Relaxed surfaces of LaAuAl3 (I4mm)

Miller indices refer to the conventional cell with roughly a = 4.4 Å, c = 10.9 Å. A slab's termination, or an adsorbate's site, needn't be the most stable one. Unless it was free, the lattice is the bulk crystal's, which may come from another functional.

A (112) slab (18 Al, 6 Au and 6 La atoms), relaxed in r2SCAN with the first 10 atoms held:
30
Lattice="6.1766 0 0 0 6.276 0 0 0 30.3173" pbc="T T F"
Au 0 0.427 13.197
La 3.088 1.753 13.947
Al 1.544 4.782 13.885
Al 4.632 4.782 13.885
Al 0 2.611 14.432
Au 3.088 5.183 15.886
La 0 0.234 16.635
Al 1.544 3.263 16.574
Al 4.632 3.263 16.574
Al 3.088 1.092 17.12
Au 0 3.334 8.169
Al 1.706 1.477 8.502
Al 4.47 1.477 8.502
La 3.088 4.741 8.589
Al 0 5.771 8.775
Au 3.088 1.96 10.647
Al 1.473 0.04 11.114
Al 4.704 0.04 11.114
La 0 3.269 11.23
Al 3.088 4.212 11.744
Au 0 3.562 18.593
La 3.088 4.903 19.241
Al 1.575 1.677 19.348
Al 4.601 1.677 19.348
Al 0 5.785 19.756
Au 3.088 2.149 21.413
Al 1.402 0.22 21.947
Al 4.775 0.22 21.947
La 0 3.421 21.964
Al 3.088 4.464 22.446

A (110) slab (30 Al, 10 Au and 10 La atoms), relaxed in r2SCAN:
50
Lattice="6.1766 0 0 0 10.927 0 0 0 31.0814" pbc="T T F"
Al 1.743 2.823 8.02
Al 4.434 2.823 8.02
Al 3.088 0.905 9.142
Au 0 4.114 9.294
La 0 0.002 9.37
La 3.088 5.578 9.412
Al 0 6.624 9.37
Au 3.088 9.399 9.585
Al 1.605 2.635 10.79
Al 4.571 2.635 10.79
Al 1.515 8.012 10.979
Al 4.661 8.012 10.979
La 3.088 0.036 12.43
Al 0 1.09 12.389
Au 3.088 3.938 12.431
Au 0 9.486 12.42
La 0 5.39 12.47
Al 3.088 6.443 12.505
Al 1.563 2.637 14.025
Al 4.613 2.637 14.025
Al 1.518 8.093 13.986
Al 4.659 8.093 13.986
La 0 0.003 15.493
Al 3.088 1.004 15.543
Al 0 6.467 15.538
Au 3.088 9.423 15.515
Au 0 3.959 15.566
La 3.088 5.466 15.588
Al 1.57 2.63 17.095
Al 4.606 2.63 17.095
Al 1.525 8.101 17.057
Al 4.652 8.101 17.057
Al 0 0.98 18.577
La 3.088 10.853 18.612
Au 3.088 4.022 18.662
La 0 5.499 18.652
Al 3.088 6.554 18.692
Au 0 9.402 18.651
Al 1.573 2.549 20.102
Al 4.604 2.549 20.102
Al 1.483 8.098 20.292
Al 4.693 8.098 20.292
Au 0 3.935 21.496
La 0 0.115 21.67
Al 3.088 1.16 21.712
La 3.088 5.466 21.712
Au 3.088 9.577 21.787
Al 0 6.369 21.939
Al 1.346 8.287 23.062
Al 4.831 8.287 23.062

A (100) slab (18 Al, 6 Au and 6 La atoms), relaxed in r2SCAN:
30
Lattice="4.3675 0 0 0 10.927 0 0 0 26.5588" pbc="T T F"
Al 0 6.641 7.69
Al 2.184 2.626 7.809
Al 2.184 8.168 7.776
Au 0 4.038 7.891
La 0 10.907 7.866
La 2.184 5.474 9.923
Al 2.184 1.043 9.992
Al 0 2.598 9.988
Al 0 8.084 9.995
Au 2.184 9.456 10.003
La 0 0.006 12.209
Al 2.184 2.628 12.199
Au 0 3.962 12.158
Al 0 6.481 12.158
Al 2.184 8.101 12.187
La 2.184 5.47 14.35
Al 2.184 1.017 14.4
Al 0 2.638 14.372
Al 0 8.091 14.36
Au 2.184 9.426 14.4
La 0 0.011 16.636
Al 2.184 2.621 16.564
Au 0 3.993 16.556
Al 0 6.507 16.567
Al 2.184 8.062 16.571
La 2.184 5.443 18.693
Al 0 8.09 18.749
Au 2.184 9.501 18.668
Al 0 2.705 18.783
Al 2.184 1.177 18.869

A (103) slab (18 Al, 6 Au and 6 La atoms), relaxed in r2SCAN with the first 12 atoms held:
30
Lattice="4.3675 0 0 -2.1838 8.5305 0 0 0 31.0249" pbc="T T F"
Al 2.184 5.195 12.016
Al 0 3.518 13.415
Al 0 0.803 13.568
La 0 7.025 14.21
Au 2.184 4.372 14.438
Al 2.184 1.841 14.813
Al 0 0.164 16.212
Al 2.184 5.979 16.366
La 0 3.671 17.007
Au 2.184 1.018 17.236
Al 0 7.018 17.61
Al 2.184 5.341 19.009
Al 2.185 1.71 8.025
Al -0.001 7.55 7.983
La 2.184 5.22 8.68
Au 0.001 2.637 8.823
Al -0.001 0.065 9.156
Al 0.001 6.889 10.631
Al 0 4.185 10.782
La 2.184 1.842 11.43
Au 2.185 7.739 11.637
Al 2.184 2.615 19.21
La 0 0.252 19.713
Au 0 6.234 20.073
Al 0 3.691 20.35
Al 2.185 1.897 21.882
Al 0 7.736 22.126
La 2.183 5.325 22.494
Au 0.001 2.894 22.714
Al 0 0.355 23.035
